Relaxed structures from a DFT study of interstitial C near the interface of SiO2 on 4H-SiC(1-100)

They can include metastable forms and reference structures, such as a clean host or a free molecule. Learned potentials proposed many of the starting structures, and made any amorphous part.

A periodic cell (C81H4O69Si112, charge +1, net moment 1 μB), relaxed in r2SCAN:
266
Lattice="12.3112 0 0 0 10.0772 0 -0.1149 0.7693 25.09" pbc="T T T"
C 4.618 7.182 0.149
Si 7.633 5.157 0.178
Si 4.541 5.27 0.165
C 7.773 7.061 0.2
C 1.505 7.174 0.228
H 3.037 10.018 0.152
Si 10.765 5.135 0.338
Si 1.493 5.286 0.304
C 10.758 7.024 0.362
Si 6.174 7.76 1.043
Si 0.008 2.645 1.144
Si 6.116 2.682 1.119
Si 3.046 2.781 1.112
C 9.166 4.528 1.119
C 6.087 4.566 1.053
Si 3.067 7.755 1.114
C 6.185 9.646 1.146
Si 9.223 2.685 1.179
C 0.003 4.529 1.169
C 3.048 4.671 1.183
Si 9.23 7.74 1.187
Si 12.297 7.753 1.168
C 3.056 9.627 1.179
C 9.223 9.635 1.152
C 12.258 9.631 1.179
Si 1.516 0.195 2.028
Si 4.604 0.205 1.988
Si 7.7 0.165 2.049
C 1.55 2.087 2.028
C 4.57 2.104 2.003
C 7.681 2.065 2.01
Si 10.747 0.174 2.075
C 10.768 2.069 2.055
Si 3.046 5.243 2.941
Si 6.109 5.203 2.871
Si 9.188 5.187 2.91
Si 12.287 5.197 2.937
C 3.052 7.129 2.909
C 6.15 7.101 2.85
C 9.221 7.076 2.941
C 12.295 7.097 2.935
Si 1.527 2.716 3.807
Si 4.589 2.711 3.801
Si 7.717 2.68 3.75
Si 10.77 2.69 3.814
C 1.51 4.605 3.845
C 4.591 4.604 3.83
C 7.635 4.562 3.811
C 10.731 4.574 3.812
Si 4.591 7.747 3.758
Si 7.679 7.681 3.797
Si 10.758 7.715 3.826
Si 1.517 7.755 3.814
C 1.518 9.643 3.814
C 4.581 9.621 3.769
C 7.719 9.556 3.808
C 10.76 9.606 3.839
C 6.19 1.933 4.496
Si 6.153 10.16 4.564
Si 9.233 0.145 4.717
Si -0.014 0.186 4.715
Si 3.055 0.206 4.691
C -0.01 2.083 4.71
C 3.064 2.101 4.714
C 9.23 2.052 4.705
Si 7.593 5.174 5.618
Si 10.717 5.214 5.589
Si 1.466 5.266 5.613
Si 4.504 5.311 5.584
C 7.638 7.092 5.603
C 10.746 7.097 5.602
C 1.504 7.159 5.606
C 4.574 7.2 5.568
Si 6.509 1.995 6.256
Si 9.293 2.689 6.481
Si 12.28 2.724 6.484
Si 2.955 2.785 6.468
C 9.174 4.573 6.49
C 12.243 4.612 6.501
C 2.99 4.664 6.503
Si 9.214 7.698 6.488
Si 3.042 7.799 6.493
Si 6.122 7.77 6.48
Si 12.271 7.754 6.504
C -0.016 9.64 6.495
C 9.261 9.572 6.486
C 3.061 9.701 6.487
C 6.173 9.762 6.459
C 5.942 4.688 6.565
C 5.549 3.272 6.811
Si 4.582 0.279 7.365
C 7.877 1.937 7.406
C 1.472 2.113 7.378
C 10.79 2.089 7.405
C 4.492 2.318 7.386
Si 7.803 10.167 7.432
Si 1.501 10.301 7.387
Si 10.777 10.264 7.401
Si 9.188 5.232 8.274
Si 12.239 5.249 8.291
Si 3.017 5.277 8.304
Si 6.069 5.315 8.308
C 9.197 7.124 8.277
C 12.261 7.143 8.293
C 3.047 7.172 8.278
C 6.127 7.2 8.27
Si 7.651 2.724 9.123
C 7.62 4.614 9.092
C 4.585 9.695 9.119
Si 1.462 2.737 9.154
Si 10.744 2.731 9.202
Si 4.543 2.794 9.174
C 1.464 4.625 9.169
C 10.708 4.621 9.219
C 4.564 4.67 9.226
Si 1.494 7.781 9.17
Si 4.596 7.798 9.162
Si 7.673 7.759 9.188
Si 10.719 7.764 9.197
C 7.685 9.63 9.189
C 1.492 9.669 9.166
C 10.751 9.656 9.186
C 3.015 2.092 9.961
C 6.091 2.108 9.956
C 9.182 2.104 10.037
Si 3.04 10.278 10.034
Si 6.122 10.302 10.012
C -0.032 2.126 10.135
Si -0.033 10.3 10.106
Si 9.221 10.298 10.077
Si 7.627 5.249 10.862
Si 1.46 5.271 10.945
C 1.501 7.163 10.946
C 4.643 7.17 10.948
Si 4.615 5.276 11.03
Si 10.702 5.28 11.034
C 7.665 7.146 10.957
C 10.697 7.173 11.005
Si 3.005 2.74 11.659
Si 6.051 2.71 11.732
Si 9.197 2.71 11.814
C 3.005 4.628 11.781
C 9.105 4.583 11.785
Si 3.088 7.74 11.8
Si -0.048 7.794 11.829
C 3.059 9.609 11.808
C 6.127 9.71 11.773
C 6.184 4.582 11.875
C 12.245 4.679 11.95
Si 6.159 7.836 11.851
Si 9.163 7.836 11.898
C -0.032 9.656 11.899
C 9.212 9.716 11.859
Si -0.035 2.784 11.962
C 4.498 2.125 12.609
C 7.588 2.143 12.642
C 1.59 2.081 12.691
C 10.715 2.112 12.742
Si 1.552 10.253 12.717
Si 4.578 10.312 12.672
Si 7.638 10.355 12.694
Si 10.75 10.315 12.819
O 8.682 4.973 13.153
O 3.26 6.963 13.249
O 12.215 7.135 13.329
Si 7.142 4.477 13.544
Si 2.964 5.373 13.49
O 6.365 7.524 13.475
O 8.956 7.583 13.525
Si 0.054 5.538 13.643
H 10.64 2.503 13.768
O 7.295 2.862 13.895
O 2.11 2.552 13.988
H 4.618 9.845 14.072
Si 3.757 2.807 14.158
O 1.536 5.284 14.225
O 1.717 9.727 14.236
O 7.595 9.742 14.204
O 3.988 4.437 14.348
Si 7.639 8.111 14.359
O 10.812 9.837 14.381
O 11.35 5.11 14.817
O 6.635 5.148 14.883
O 4.212 2.095 15.505
Si 1.752 9.009 15.686
O 2.788 7.753 15.752
O 7.633 7.823 15.947
Si 11.177 9.414 15.913
O 0.227 8.525 15.971
Si 11.32 4.694 16.385
Si 6.103 5.179 16.41
O 11.007 3.106 16.459
O 5.072 6.428 16.472
O 9.943 8.67 16.609
O 11.502 0.622 16.814
Si 3.981 7.542 16.847
O 2.271 10.11 16.768
Si 4.195 2.851 16.942
O 5.482 3.8 16.983
O 2.948 3.871 17.087
O 0.443 4.942 17.134
O 10.118 5.468 17.115
O 4.616 9.042 17.11
O 7.42 5.28 17.288
Si 8.495 8.356 17.258
Si 11.688 2.045 17.477
O 0.929 2.433 17.708
Si 3.577 10.161 17.743
Si 1.525 3.936 17.832
O 4.161 1.585 17.956
Si 8.794 5.544 18.043
O 7.764 9.648 17.965
O 3.242 7.111 18.228
O 8.664 7.155 18.368
O 11.027 2.158 18.939
O 8.892 4.372 19.178
O 3.177 9.599 19.212
O 1.804 4.338 19.37
Si 8.017 10.208 19.501
Si 3.329 8.018 19.571
O 9.592 9.793 19.612
O 7.889 1.787 19.789
O 4.815 7.776 20.153
Si 8.562 3.242 20.33
O 11.691 8.15 20.343
Si 11.282 2.158 20.54
O 2.085 7.599 20.487
O 7.018 9.313 20.475
Si 10.673 9.371 20.733
Si 1.205 4.334 20.868
O 0.206 3.073 21.024
O 11.541 10.712 21.042
O 9.905 2.781 21.118
O 0.384 5.727 21.067
Si 0.605 7.334 21.068
Si 6.119 8.059 21.059
O 6.943 6.665 21.224
O 7.777 4.163 21.453
O 2.446 4.139 21.933
O 9.674 8.973 21.936
Si 7.799 5.637 22.155
O 9.241 6.414 22.357
O 5.514 8.318 22.534
O 0.609 7.889 22.577
Si 9.377 7.886 23.058
O 2.95 8.938 23.102
Si 2.754 4.497 23.476
Si 1.418 8.779 23.629
Si 4.487 8.912 23.6
O 4.103 5.41 23.75
O 7.303 5.464 23.709
O 0.803 10.301 23.678
O 4.974 10.48 23.729
O 7.663 0.896 23.844
O 10.526 0.852 23.867
O 1.468 5.408 23.902
O 8.005 8.242 23.904
H 10.704 5.476 24.022
O 10.654 8.121 24.039
Si 12.01 1.031 24.545
Si 6.185 1.106 24.532
Si 9.099 1.192 24.566
O 2.874 3.253 24.561
O 5.963 2.715 24.733
O -0.067 2.649 24.757
O 9.131 2.816 24.772

A periodic cell (C81H4O69Si112, charge +2), relaxed in r2SCAN:
266
Lattice="12.3112 0 0 0 10.0772 0 -0.1149 0.7693 25.09" pbc="T T T"
C 4.621 7.189 0.14
Si 7.638 5.167 0.166
Si 4.546 5.277 0.15
C 7.776 7.071 0.191
C 1.509 7.181 0.223
H 3.051 10.027 0.158
Si 10.776 5.142 0.318
Si 1.5 5.292 0.292
C 10.76 7.034 0.352
C 6.091 4.575 1.041
Si 6.178 7.772 1.029
Si 0.003 2.651 1.139
Si 6.114 2.691 1.115
Si 3.045 2.783 1.102
C 9.177 4.54 1.1
Si 3.073 7.761 1.104
C 6.184 9.655 1.142
Si 9.207 2.696 1.198
C 0.011 4.536 1.162
C 3.054 4.675 1.172
Si 9.233 7.759 1.174
Si 12.3 7.761 1.157
C 3.06 9.63 1.184
C 12.252 9.639 1.177
C 9.213 9.653 1.159
Si 1.514 0.195 2.017
Si 4.611 0.203 1.995
C 1.546 2.087 2.02
C 4.569 2.102 1.992
C 7.655 2.083 2.045
Si 7.685 0.187 2.059
Si 10.741 0.186 2.072
C 10.762 2.081 2.059
Si 6.128 5.217 2.847
C 6.164 7.116 2.841
Si -0.011 5.202 2.925
Si 9.21 5.212 2.874
Si 3.063 5.251 2.924
C -0.009 7.102 2.928
C 3.069 7.138 2.906
C 9.227 7.107 2.932
Si 1.527 2.704 3.795
Si 4.588 2.707 3.774
Si 7.678 2.699 3.794
Si 10.76 2.702 3.814
C 1.531 4.594 3.833
C 4.6 4.599 3.798
C 7.674 4.588 3.759
C 10.748 4.59 3.803
Si 1.526 7.748 3.797
Si 7.684 7.735 3.781
Si 10.765 7.733 3.813
Si 4.619 7.753 3.754
C 1.514 9.636 3.809
C 4.61 9.64 3.791
C 7.689 9.621 3.828
C 10.753 9.621 3.841
Si -0.017 0.185 4.704
Si 3.06 0.186 4.67
Si 6.145 0.177 4.675
Si 9.221 0.18 4.713
C -0.013 2.083 4.705
C 3.059 2.085 4.692
C 6.136 2.07 4.664
C 9.218 2.078 4.708
Si 7.714 5.224 5.511
Si 1.506 5.226 5.589
Si 4.606 5.236 5.556
Si 10.756 5.226 5.572
C 1.519 7.117 5.597
C 4.608 7.125 5.564
C 7.687 7.111 5.573
C 10.76 7.115 5.6
Si 6.16 2.674 6.414
C 6.17 4.574 6.381
Si 6.151 7.739 6.44
Si 3.059 7.755 6.441
Si -0.026 2.705 6.472
Si 3.045 2.688 6.457
Si 9.229 2.701 6.474
C -0.03 4.597 6.499
C 3.075 4.595 6.52
C 9.224 4.594 6.473
Si -0.025 7.746 6.489
Si 9.224 7.744 6.473
C -0.019 9.632 6.493
C 3.046 9.625 6.462
C 6.155 9.614 6.464
C 9.227 9.63 6.497
C 4.608 2.006 7.261
Si 4.602 10.196 7.31
C 1.509 2.081 7.362
C 7.678 2.074 7.352
C 10.763 2.089 7.398
Si 1.511 10.261 7.368
Si 7.689 10.253 7.361
Si 10.762 10.266 7.39
Si 6.364 5.255 8.063
Si 9.253 5.233 8.25
Si 2.829 5.336 8.215
C 6.152 7.096 8.24
Si 12.229 5.234 8.277
C -0.039 7.125 8.29
C 9.219 7.121 8.264
C 3.041 7.17 8.261
C 4.989 4.236 8.87
Si 4.645 2.39 9.028
Si 1.487 2.691 9.128
Si 7.7 2.687 9.12
C 7.705 4.586 9.113
C 4.608 9.612 9.126
C 7.694 9.626 9.144
Si 10.764 2.71 9.186
C 1.443 4.59 9.184
C 10.73 4.604 9.223
Si 4.625 7.724 9.159
Si 7.695 7.749 9.158
Si 1.487 7.774 9.173
Si 10.732 7.759 9.189
C 1.501 9.647 9.164
C 10.764 9.644 9.179
C 4.2 4.965 9.537
C 3.072 2.056 9.924
C 6.154 2.039 9.992
C 9.213 2.078 10.032
Si 3.053 10.212 10.032
Si 6.161 10.224 10.02
C -0.005 2.108 10.122
Si -0.026 10.282 10.102
Si 9.231 10.272 10.059
Si 7.638 5.26 10.864
C 1.511 7.145 10.95
C 7.674 7.149 10.946
Si 1.449 5.258 10.969
Si 10.708 5.269 11.032
C 4.66 7.184 11.002
C 10.705 7.16 10.998
Si 4.601 5.362 11.352
Si 3.038 2.701 11.647
Si 6.056 2.679 11.75
Si 9.212 2.692 11.806
C 9.107 4.57 11.782
Si 3.072 7.736 11.829
Si -0.049 7.78 11.833
C 3.066 9.595 11.821
C 6.144 9.697 11.791
C 9.222 9.703 11.849
Si -0.025 2.766 11.948
C 2.974 4.593 11.853
C 6.195 4.567 11.898
Si 6.199 7.843 11.877
Si 9.178 7.828 11.897
C -0.024 9.64 11.897
C 12.244 4.663 11.96
C 4.51 2.105 12.624
C 7.605 2.129 12.644
C 1.602 2.062 12.666
C 10.729 2.097 12.733
Si 1.552 10.237 12.725
Si 4.591 10.29 12.689
Si 7.663 10.34 12.701
Si 10.758 10.3 12.82
O 8.703 4.955 13.156
O 3.245 6.92 13.263
O 12.214 7.118 13.328
O 6.391 7.505 13.487
O 8.973 7.566 13.52
Si 7.182 4.448 13.581
Si 2.907 5.347 13.575
Si 0.015 5.524 13.665
H 10.66 2.492 13.758
O 7.325 2.834 13.905
O 2.109 2.548 13.958
H 4.631 9.822 14.087
Si 3.751 2.786 14.174
O 1.726 9.721 14.24
O 7.619 9.728 14.208
O 1.484 5.269 14.292
O 3.972 4.42 14.379
Si 7.668 8.098 14.377
O 10.813 9.821 14.376
O 11.297 5.097 14.816
O 6.635 5.125 14.892
O 4.2 2.075 15.516
O 2.792 7.747 15.747
Si 1.753 9.002 15.698
Si 11.177 9.404 15.918
O 7.646 7.807 15.955
O 0.227 8.514 15.961
Si 11.296 4.683 16.394
Si 6.097 5.172 16.428
O 10.987 3.095 16.46
O 5.068 6.423 16.459
O 9.945 8.658 16.609
O 11.504 0.617 16.804
O 2.268 10.103 16.775
Si 3.982 7.538 16.853
Si 4.182 2.842 16.957
O 5.472 3.789 16.98
O 2.936 3.864 17.079
O 0.43 4.934 17.117
O 10.102 5.466 17.12
O 4.612 9.04 17.109
O 7.412 5.278 17.301
Si 8.501 8.351 17.275
Si 11.678 2.038 17.48
O 0.92 2.43 17.695
Si 1.512 3.934 17.829
Si 3.573 10.152 17.758
O 4.151 1.579 17.967
O 7.765 9.646 17.961
Si 8.787 5.539 18.061
O 3.24 7.103 18.226
O 8.662 7.15 18.382
O 11.023 2.15 18.941
O 8.891 4.363 19.184
O 3.172 9.584 19.219
O 1.79 4.341 19.361
Si 8.02 10.205 19.502
Si 3.329 8.002 19.578
O 9.596 9.787 19.6
O 7.89 1.782 19.79
O 4.82 7.764 20.143
Si 8.561 3.234 20.34
O 11.693 8.144 20.334
Si 11.282 2.151 20.544
O 2.087 7.577 20.489
O 7.019 9.308 20.468
Si 10.676 9.366 20.725
Si 1.2 4.332 20.867
O 0.207 3.067 21.021
O 11.544 10.705 21.038
O 9.906 2.773 21.123
O 0.375 5.721 21.07
Si 0.602 7.327 21.068
Si 6.121 8.056 21.054
O 6.948 6.664 21.219
O 7.778 4.159 21.457
O 2.447 4.139 21.923
O 9.671 8.973 21.925
Si 7.802 5.637 22.152
O 9.243 6.414 22.357
O 5.511 8.324 22.525
O 0.607 7.894 22.573
Si 9.378 7.889 23.049
O 2.948 8.949 23.094
Si 2.757 4.5 23.465
Si 1.417 8.788 23.621
Si 4.486 8.921 23.589
O 4.108 5.411 23.739
O 7.301 5.47 23.704
O 0.794 10.307 23.675
O 4.971 10.489 23.725
O 7.659 0.899 23.84
O 10.513 0.868 23.87
O 1.474 5.414 23.892
O 8.007 8.249 23.896
H 10.734 5.486 24.003
O 10.656 8.132 24.03
Si 12.001 1.039 24.539
Si 6.182 1.115 24.527
Si 9.087 1.204 24.57
O 2.873 3.257 24.553
O 5.969 2.725 24.732
O -0.076 2.658 24.755
O 9.101 2.826 24.792

A periodic cell (C81H4O69Si112, charge +2), relaxed in r2SCAN:
266
Lattice="12.3112 0 0 0 10.0772 0 -0.1149 0.7693 25.09" pbc="T T T"
C 4.588 7.184 0.145
Si 7.605 5.16 0.171
Si 4.513 5.272 0.161
C 7.744 7.065 0.192
C 1.471 7.172 0.227
H 3.019 10.02 0.165
Si 10.724 5.135 0.334
Si 1.46 5.282 0.294
C 10.723 7.027 0.367
C 6.058 4.57 1.046
Si 6.145 7.767 1.036
Si 12.272 2.642 1.141
Si 6.077 2.686 1.126
Si 3.009 2.774 1.107
C 9.129 4.534 1.124
Si 3.037 7.753 1.111
Si 9.162 2.69 1.215
C 12.276 4.527 1.158
C 3.017 4.667 1.173
Si 9.193 7.752 1.185
Si 12.263 7.751 1.169
C 3.024 9.621 1.19
C 6.148 9.649 1.151
C 9.171 9.647 1.171
C 12.213 9.629 1.184
Si 1.477 0.186 2.022
Si 4.575 0.195 2.005
C 1.507 2.077 2.017
C 4.533 2.093 1.998
Si 7.644 0.182 2.076
Si 10.701 0.178 2.08
C 7.612 2.079 2.065
C 10.721 2.073 2.065
C 6.128 7.109 2.847
Si 3.022 5.242 2.927
Si 6.088 5.21 2.859
Si 9.151 5.205 2.903
Si 12.25 5.193 2.922
C 3.033 7.13 2.911
C 9.182 7.101 2.945
C 12.262 7.093 2.938
Si 1.486 2.695 3.79
Si 4.55 2.699 3.781
Si 7.628 2.698 3.818
Si 10.714 2.696 3.819
C 1.478 4.585 3.812
C 4.564 4.59 3.798
C 7.614 4.587 3.806
C 10.696 4.583 3.809
Si 1.491 7.739 3.804
Si 4.584 7.743 3.764
Si 7.64 7.728 3.799
Si 10.723 7.725 3.821
C 1.477 9.625 3.813
C 4.576 9.63 3.799
C 7.646 9.616 3.843
C 10.711 9.614 3.847
Si 3.026 0.17 4.676
Si 6.104 0.175 4.696
Si 9.18 0.176 4.722
Si 12.256 0.175 4.702
C 3.018 2.065 4.683
C 6.089 2.071 4.692
C 9.174 2.074 4.72
C 12.256 2.072 4.699
Si 1.453 5.218 5.562
Si 4.558 5.218 5.561
Si 7.622 5.218 5.582
Si 10.693 5.219 5.578
C 1.486 7.11 5.602
C 4.577 7.112 5.57
C 7.64 7.108 5.594
C 10.716 7.109 5.607
Si 3.003 2.684 6.436
Si 6.103 2.692 6.448
C 2.996 4.576 6.43
Si 9.178 2.7 6.485
Si 12.242 2.696 6.46
C 6.075 4.581 6.493
C 9.16 4.59 6.494
C 12.228 4.587 6.475
Si 3.038 7.73 6.462
Si 6.11 7.729 6.467
Si 9.181 7.741 6.482
Si 12.253 7.736 6.484
C 3.023 9.614 6.475
C 6.113 9.616 6.486
C 9.186 9.628 6.505
C 12.255 9.622 6.49
C 4.56 2.046 7.303
C 1.466 2.066 7.345
Si 4.568 10.226 7.337
C 7.632 2.082 7.372
C 10.722 2.083 7.393
Si 1.48 10.247 7.355
Si 7.65 10.261 7.37
Si 10.727 10.261 7.384
Si 2.908 5.202 8.162
Si 12.194 5.221 8.24
Si 6.08 5.21 8.258
Si 9.161 5.234 8.264
C 3.051 7.089 8.277
C 6.123 7.099 8.271
C 9.187 7.125 8.276
C 12.251 7.11 8.284
Si 4.539 2.592 9.042
Si 1.439 2.677 9.1
Si 7.642 2.715 9.136
C 4.408 4.516 9.076
C 1.418 4.573 9.114
Si 1.494 7.732 9.137
C 1.48 9.611 9.148
C 4.588 9.609 9.14
Si 10.723 2.708 9.171
C 7.606 4.606 9.172
C 10.684 4.603 9.199
Si 4.622 7.72 9.152
Si 7.665 7.757 9.161
Si 10.715 7.753 9.178
C 7.659 9.644 9.159
C 10.739 9.637 9.175
C 3.009 2.003 9.893
C 6.076 2.128 10.003
C 9.175 2.08 10.03
Si 3.031 10.197 9.994
Si 6.125 10.296 10.01
C -0.039 2.091 10.104
Si -0.041 10.263 10.079
Si 9.209 10.274 10.053
C 4.152 4.732 10.445
Si 1.401 5.252 10.85
Si 7.718 5.274 10.918
C 1.538 7.128 10.938
Si 10.731 5.266 10.987
C 7.698 7.173 10.969
C 10.724 7.157 10.995
C 4.732 7.265 11.044
C 3.098 4.577 11.476
Si 3.04 2.602 11.582
Si 5.054 5.573 11.659
Si 6.098 2.712 11.795
Si 9.241 2.686 11.792
C 9.196 4.566 11.816
Si -0.026 7.775 11.818
Si 3.101 7.768 11.796
C 3.071 9.611 11.805
C 6.172 9.778 11.797
Si -0.022 2.756 11.911
C -0.049 4.649 11.895
Si 9.209 7.835 11.903
Si 6.264 7.956 11.887
C -0.011 9.633 11.883
C 9.241 9.704 11.852
C 6.428 4.567 12.147
C 4.513 2.125 12.606
C 1.612 2.08 12.653
C 7.659 2.136 12.686
C 10.753 2.092 12.725
Si 1.557 10.236 12.705
Si 4.599 10.308 12.678
Si 7.704 10.36 12.717
Si 10.779 10.298 12.808
O 8.944 4.889 13.237
O 3.3 6.966 13.247
O -0.051 7.101 13.312
Si 3.049 5.38 13.42
O 6.406 7.558 13.496
O 8.986 7.556 13.527
Si 0.07 5.498 13.584
H 10.682 2.49 13.748
Si 7.439 4.407 13.732
O 2.115 2.541 13.954
O 7.486 2.783 13.994
O 1.599 5.182 14.017
Si 3.752 2.774 14.148
H 4.623 9.85 14.08
O 1.738 9.734 14.224
O 7.658 9.741 14.222
O 4.031 4.414 14.253
Si 7.701 8.113 14.397
O 10.844 9.823 14.364
O 11.442 5.066 14.801
O 6.86 5.123 15.014
O 4.219 2.105 15.499
O 2.812 7.75 15.724
Si 1.775 9.007 15.68
O 0.255 8.509 15.945
Si 11.214 9.416 15.904
O 7.685 7.811 15.975
Si 11.325 4.677 16.378
O 5.084 6.42 16.394
O 11.025 3.09 16.457
Si 6.149 5.198 16.482
O 9.974 8.694 16.599
O 2.298 10.114 16.746
O 11.571 0.624 16.782
Si 4.009 7.541 16.826
Si 4.203 2.861 16.946
O 5.499 3.8 16.957
O 10.06 5.436 17.018
O 2.956 3.887 17.058
O 0.437 4.948 17.141
O 4.638 9.044 17.079
Si 8.549 8.366 17.29
Si 11.719 2.037 17.479
O 7.35 5.356 17.497
O 0.956 2.443 17.699
Si 3.6 10.157 17.733
Si 1.539 3.949 17.834
O 4.173 1.587 17.942
O 7.785 9.644 17.974
Si 8.828 5.553 18.078
O 3.28 7.102 18.204
O 8.78 7.17 18.389
O 11.052 2.125 18.934
O 8.988 4.365 19.18
O 3.19 9.586 19.188
O 1.835 4.35 19.362
Si 8.031 10.216 19.515
Si 3.343 8.006 19.56
O 9.606 9.8 19.614
O 7.91 1.798 19.782
O 4.828 7.777 20.137
Si 8.597 3.244 20.335
O 11.695 8.144 20.322
Si 11.305 2.141 20.54
O 2.087 7.588 20.456
O 7.022 9.323 20.478
Si 10.685 9.364 20.736
Si 1.218 4.335 20.861
O 0.23 3.065 20.995
O 0.387 5.722 21.045
O 11.563 10.699 21.046
O 9.931 2.766 21.122
Si 0.607 7.33 21.053
Si 6.118 8.07 21.066
O 6.943 6.677 21.227
O 7.799 4.178 21.429
O 2.45 4.141 21.927
O 9.68 8.971 21.932
Si 7.801 5.645 22.153
O 9.24 6.421 22.353
O 5.487 8.334 22.527
O 0.601 7.886 22.559
Si 9.372 7.892 23.059
O 2.918 8.948 23.102
Si 2.737 4.496 23.475
Si 1.386 8.781 23.628
Si 4.456 8.92 23.598
O 4.085 5.409 23.747
O 7.295 5.463 23.701
O 0.752 10.295 23.679
O 4.936 10.488 23.734
O 7.621 0.891 23.848
O 10.47 0.861 23.88
O 1.445 5.404 23.891
O 7.993 8.243 23.897
H 10.658 5.479 24.018
O 10.646 8.126 24.044
Si 11.961 1.027 24.548
Si 6.147 1.112 24.539
Si 9.046 1.198 24.585
O 2.846 3.249 24.556
O 5.938 2.721 24.741
O 12.194 2.647 24.756
O 9.054 2.82 24.807
